Relaxed structures from a DFT study of TiCpNCl3 adsorbed on N/Ti-terminated TiN(100)

They can include metastable forms and reference structures, such as a clean host or a free molecule. Learned potentials proposed many of the starting structures, and made any amorphous part.

A slab (C5Cl3H5N61Ti61), relaxed in rev-vdW-DF2 with the first 60 atoms held:
135
Lattice="12.3329 0 0 -5.8037 10.882 0 0 0 25" pbc="T T F"
N 0.01 0 6
Ti 7.627 0.363 6
N 2.912 0.726 6
Ti 10.529 1.088 6
N 5.814 1.451 6
Ti 1.098 1.814 6
N 8.716 2.176 6
Ti 4 2.539 6
N -0.715 2.902 6
Ti 6.902 3.265 6
N 2.186 3.627 6
Ti 9.804 3.99 6
N 5.088 4.353 6
Ti 0.373 4.715 6
N 7.99 5.078 6
Ti 3.275 5.441 6
N -1.441 5.804 6
Ti 6.177 6.167 6
N 1.461 6.529 6
Ti -3.255 6.892 6
N 4.363 7.255 6
Ti -0.353 7.617 6
N 7.265 7.98 6
Ti 2.549 8.343 6
N -2.166 8.706 6
Ti 5.451 9.068 6
N 0.736 9.431 6
Ti -3.98 9.794 6
N 3.637 10.156 6
Ti -1.078 10.519 6
Ti 0.01 0 8.115
N 7.627 0.363 8.115
Ti 2.912 0.726 8.115
N 10.529 1.088 8.115
Ti 5.814 1.451 8.115
N 1.098 1.814 8.115
Ti 8.716 2.176 8.115
N 4 2.539 8.115
Ti -0.715 2.902 8.115
N 6.902 3.265 8.115
Ti 2.186 3.627 8.115
N 9.804 3.99 8.115
Ti 5.088 4.353 8.115
N 0.373 4.715 8.115
Ti 7.99 5.078 8.115
N 3.275 5.441 8.115
Ti -1.441 5.804 8.115
N 6.177 6.167 8.115
Ti 1.461 6.529 8.115
N -3.255 6.892 8.115
Ti 4.363 7.255 8.115
N -0.353 7.617 8.115
Ti 7.265 7.98 8.115
N 2.549 8.343 8.115
Ti -2.166 8.706 8.115
N 5.451 9.068 8.115
Ti 0.736 9.431 8.115
N -3.98 9.794 8.115
Ti 3.637 10.156 8.115
N -1.078 10.519 8.115
N 0.007 0.002 10.248
N 2.915 0.723 10.249
Ti 10.501 1.075 10.233
N 5.817 1.449 10.248
Ti 1.097 1.817 10.224
Ti 4.029 2.522 10.221
N -0.721 2.897 10.245
Ti 6.894 3.218 10.23
N 2.191 3.624 10.248
Ti 9.794 3.975 10.22
N 5.091 4.351 10.249
Ti 0.37 4.717 10.219
N 7.985 5.067 10.25
Ti 3.271 5.441 10.224
N -1.442 5.804 10.241
Ti 6.182 6.169 10.225
N 1.463 6.536 10.245
Ti -3.253 6.891 10.222
N 4.36 7.256 10.248
Ti -0.344 7.633 10.22
N 7.264 7.981 10.244
Ti 2.547 8.374 10.233
N -2.159 8.715 10.25
Ti 5.44 9.075 10.229
Ti -3.979 9.788 10.225
Ti -1.041 10.549 10.23
Ti 7.613 0.372 10.261
N 8.712 2.171 10.259
N 0.739 9.437 10.259
N 3.63 10.161 10.273
Ti 0.012 0.003 12.243
Ti 2.913 0.727 12.238
Ti -0.712 2.902 12.238
Ti 2.177 3.633 12.238
Ti 5.088 4.351 12.238
Ti 7.995 5.091 12.242
Ti -1.437 5.802 12.23
Ti 1.463 6.526 12.238
Ti 4.361 7.251 12.243
Ti 7.263 7.981 12.238
Ti -2.175 8.695 12.242
N 10.55 1.094 12.338
N 6.892 3.28 12.334
N 9.812 4.008 12.335
N -0.364 7.602 12.336
N 2.554 8.322 12.338
N -1.096 10.521 12.334
N 7.634 0.359 12.351
N 1.101 1.816 12.389
Ti 8.725 2.193 12.352
N 3.986 2.547 12.353
N 0.372 4.716 12.387
N 3.274 5.438 12.389
N 6.178 6.163 12.388
N -3.253 6.891 12.39
N 5.464 9.061 12.367
Ti 0.725 9.415 12.35
N -3.976 9.794 12.388
Ti 3.655 10.146 12.396
Ti 5.811 1.452 12.726
N 5.914 1.389 14.533
Cl 8.794 2.446 14.831
Cl 0.538 9.231 14.833
Cl 3.631 10.163 14.866
Ti 7.212 0.606 15.468
H 4.792 1.058 17.173
H 6.687 2.973 17.203
C 5.85 0.907 17.365
C 6.846 1.913 17.38
C 8.102 1.284 17.62
H 9.067 1.783 17.648
H 0.205 9.571 17.584
C 0.69 10.542 17.573
C 2.079 10.778 17.743
H 2.844 10.018 17.871

A slab (C5Cl3H5N61Ti61), relaxed in rev-vdW-DF2 with the first 60 atoms held:
135
Lattice="12.3329 0 0 -5.8037 10.882 0 0 0 25" pbc="T T F"
N 0.01 0 6
Ti 7.627 0.363 6
N 2.912 0.726 6
Ti 10.529 1.088 6
N 5.814 1.451 6
Ti 1.098 1.814 6
N 8.716 2.176 6
Ti 4 2.539 6
N -0.715 2.902 6
Ti 6.902 3.265 6
N 2.186 3.627 6
Ti 9.804 3.99 6
N 5.088 4.353 6
Ti 0.373 4.715 6
N 7.99 5.078 6
Ti 3.275 5.441 6
N -1.441 5.804 6
Ti 6.177 6.167 6
N 1.461 6.529 6
Ti -3.255 6.892 6
N 4.363 7.255 6
Ti -0.353 7.617 6
N 7.265 7.98 6
Ti 2.549 8.343 6
N -2.166 8.706 6
Ti 5.451 9.068 6
N 0.736 9.431 6
Ti -3.98 9.794 6
N 3.637 10.156 6
Ti -1.078 10.519 6
Ti 0.01 0 8.115
N 7.627 0.363 8.115
Ti 2.912 0.726 8.115
N 10.529 1.088 8.115
Ti 5.814 1.451 8.115
N 1.098 1.814 8.115
Ti 8.716 2.176 8.115
N 4 2.539 8.115
Ti -0.715 2.902 8.115
N 6.902 3.265 8.115
Ti 2.186 3.627 8.115
N 9.804 3.99 8.115
Ti 5.088 4.353 8.115
N 0.373 4.715 8.115
Ti 7.99 5.078 8.115
N 3.275 5.441 8.115
Ti -1.441 5.804 8.115
N 6.177 6.167 8.115
Ti 1.461 6.529 8.115
N -3.255 6.892 8.115
Ti 4.363 7.255 8.115
N -0.353 7.617 8.115
Ti 7.265 7.98 8.115
N 2.549 8.343 8.115
Ti -2.166 8.706 8.115
N 5.451 9.068 8.115
Ti 0.736 9.431 8.115
N -3.98 9.794 8.115
Ti 3.637 10.156 8.115
N -1.078 10.519 8.115
N 0.007 0.001 10.249
Ti 7.637 0.378 10.22
N 2.907 0.728 10.248
Ti 10.537 1.135 10.23
N 5.819 1.456 10.245
Ti 1.07 1.831 10.221
Ti 4.002 2.535 10.224
N -0.719 2.904 10.248
Ti 6.93 3.278 10.233
N 2.184 3.63 10.249
N 5.091 4.351 10.248
Ti 0.335 4.686 10.23
Ti 3.274 5.447 10.225
Ti 6.188 6.16 10.229
N 1.453 6.519 10.25
Ti -3.253 6.861 10.233
N 4.364 7.254 10.244
Ti -0.362 7.601 10.22
N 7.268 7.979 10.248
Ti 2.548 8.343 10.222
N -2.168 8.698 10.245
Ti 5.445 9.066 10.225
N 0.737 9.43 10.241
Ti -3.976 9.794 10.224
N 3.642 10.168 10.25
Ti -1.075 10.517 10.219
N 8.719 2.182 10.259
Ti 9.818 3.981 10.261
N 7.998 5.074 10.273
N -1.445 5.798 10.259
Ti 0.011 0.002 12.238
Ti 2.921 0.72 12.238
Ti 5.81 1.451 12.238
Ti 2.185 3.626 12.238
Ti 5.086 4.35 12.243
Ti 1.469 6.539 12.242
Ti 4.364 7.254 12.238
Ti 7.266 7.984 12.243
Ti -2.168 8.708 12.238
Ti 0.732 9.433 12.23
Ti 3.632 10.144 12.242
N 7.619 0.345 12.336
N 10.539 1.073 12.334
N 6.882 3.259 12.338
N 0.391 4.714 12.334
N -3.259 6.913 12.338
N -0.341 7.633 12.335
N 1.112 1.805 12.353
Ti 8.706 2.16 12.351
N 3.998 2.537 12.389
N 9.798 3.994 12.351
Ti 7.973 5.089 12.396
N 3.271 5.441 12.388
Ti -1.43 5.82 12.352
N 6.164 6.174 12.367
N 2.547 8.344 12.39
N 5.449 9.072 12.388
N -3.979 9.797 12.389
N -1.077 10.519 12.387
Ti -0.714 2.9 12.727
N -0.819 2.963 14.534
Cl 8.634 1.908 14.833
Cl -1.239 6 14.831
Cl 7.999 5.075 14.867
Ti 10.214 3.74 15.471
H -0.709 1.727 17.173
H 0.262 4.24 17.189
C -1.28 2.63 17.366
C -0.769 3.952 17.375
H 8.967 1.866 17.606
C 9.654 2.707 17.587
C -1.856 4.839 17.617
H -1.797 5.923 17.644
C 9.301 4.07 17.753
H 8.295 4.457 17.89

A slab (C5Cl3H5N61Ti61), relaxed in rev-vdW-DF2 with the first 60 atoms held:
135
Lattice="12.3329 0 0 -5.8037 10.882 0 0 0 25" pbc="T T F"
N 0.01 0 6
Ti 7.627 0.363 6
N 2.912 0.726 6
Ti 10.529 1.088 6
N 5.814 1.451 6
Ti 1.098 1.814 6
N 8.716 2.176 6
Ti 4 2.539 6
N -0.715 2.902 6
Ti 6.902 3.265 6
N 2.186 3.627 6
Ti 9.804 3.99 6
N 5.088 4.353 6
Ti 0.373 4.715 6
N 7.99 5.078 6
Ti 3.275 5.441 6
N -1.441 5.804 6
Ti 6.177 6.167 6
N 1.461 6.529 6
Ti -3.255 6.892 6
N 4.363 7.255 6
Ti -0.353 7.617 6
N 7.265 7.98 6
Ti 2.549 8.343 6
N -2.166 8.706 6
Ti 5.451 9.068 6
N 0.736 9.431 6
Ti -3.98 9.794 6
N 3.637 10.156 6
Ti -1.078 10.519 6
Ti 0.01 0 8.115
N 7.627 0.363 8.115
Ti 2.912 0.726 8.115
N 10.529 1.088 8.115
Ti 5.814 1.451 8.115
N 1.098 1.814 8.115
Ti 8.716 2.176 8.115
N 4 2.539 8.115
Ti -0.715 2.902 8.115
N 6.902 3.265 8.115
Ti 2.186 3.627 8.115
N 9.804 3.99 8.115
Ti 5.088 4.353 8.115
N 0.373 4.715 8.115
Ti 7.99 5.078 8.115
N 3.275 5.441 8.115
Ti -1.441 5.804 8.115
N 6.177 6.167 8.115
Ti 1.461 6.529 8.115
N -3.255 6.892 8.115
Ti 4.363 7.255 8.115
N -0.353 7.617 8.115
Ti 7.265 7.98 8.115
N 2.549 8.343 8.115
Ti -2.166 8.706 8.115
N 5.451 9.068 8.115
Ti 0.736 9.431 8.115
N -3.98 9.794 8.115
Ti 3.637 10.156 8.115
N -1.078 10.519 8.115
Ti 7.64 0.362 10.225
Ti 10.532 1.081 10.203
Ti 1.077 1.784 10.238
Ti 3.99 2.532 10.235
N -0.716 2.908 10.242
Ti 6.91 3.259 10.227
Ti 9.792 3.979 10.222
N 5.085 4.347 10.25
Ti 0.378 4.725 10.222
N 7.989 5.079 10.248
Ti 3.278 5.45 10.227
N -1.435 5.808 10.247
Ti 6.163 6.163 10.224
N 1.467 6.536 10.247
Ti -3.244 6.893 10.225
Ti -0.336 7.64 10.24
N 7.27 7.974 10.243
Ti 2.562 8.351 10.223
Ti 5.454 9.076 10.205
Ti -4.002 9.809 10.244
Ti -1.071 10.511 10.246
N 2.906 0.721 10.26
N 5.812 1.449 10.252
N 8.712 2.178 10.257
N 2.178 3.621 10.252
N 4.365 7.251 10.256
N -2.167 8.71 10.258
N 0.745 9.439 10.276
N 3.644 10.159 10.251
N -5.8 10.877 10.287
N 10.511 1.175 12.213
Ti 5.805 1.449 12.249
Ti -0.721 2.915 12.233
Ti 2.185 3.632 12.243
Ti 5.084 4.354 12.244
Ti 7.995 5.07 12.241
Ti -1.436 5.809 12.239
Ti 1.463 6.536 12.247
Ti 7.271 7.967 12.234
N 5.478 8.981 12.212
N 7.64 0.374 12.294
Ti 2.873 0.715 12.262
N 2.569 8.344 12.294
Ti -2.141 8.706 12.255
Ti 3.695 10.169 12.316
N 1.07 1.801 12.411
Ti 8.711 2.168 12.387
N 3.987 2.535 12.391
N 6.889 3.269 12.369
N 9.808 4.01 12.366
N 0.376 4.72 12.384
N 3.267 5.428 12.374
N 6.186 6.149 12.367
N -3.246 6.89 12.387
Ti 4.358 7.255 12.374
N -0.344 7.622 12.395
Ti 0.794 9.447 12.379
N -4.006 9.789 12.414
N -1.08 10.524 12.397
Ti 6.41 10.85 12.558
N 5.15 10.531 14.101
Cl 8.81 1.812 14.823
Cl 4.279 7.636 14.835
Cl 1.5 9.621 14.915
Ti 3.971 10.196 15.382
H 6.723 10.035 16.612
H 11.26 1.535 16.727
C 10.852 0.576 17.034
C 5.712 10.207 16.972
C 4.804 9.214 17.42
C 9.537 0.35 17.532
H 5 8.147 17.46
H 8.767 1.107 17.655
C 3.585 9.848 17.774
H 2.68 9.349 18.11
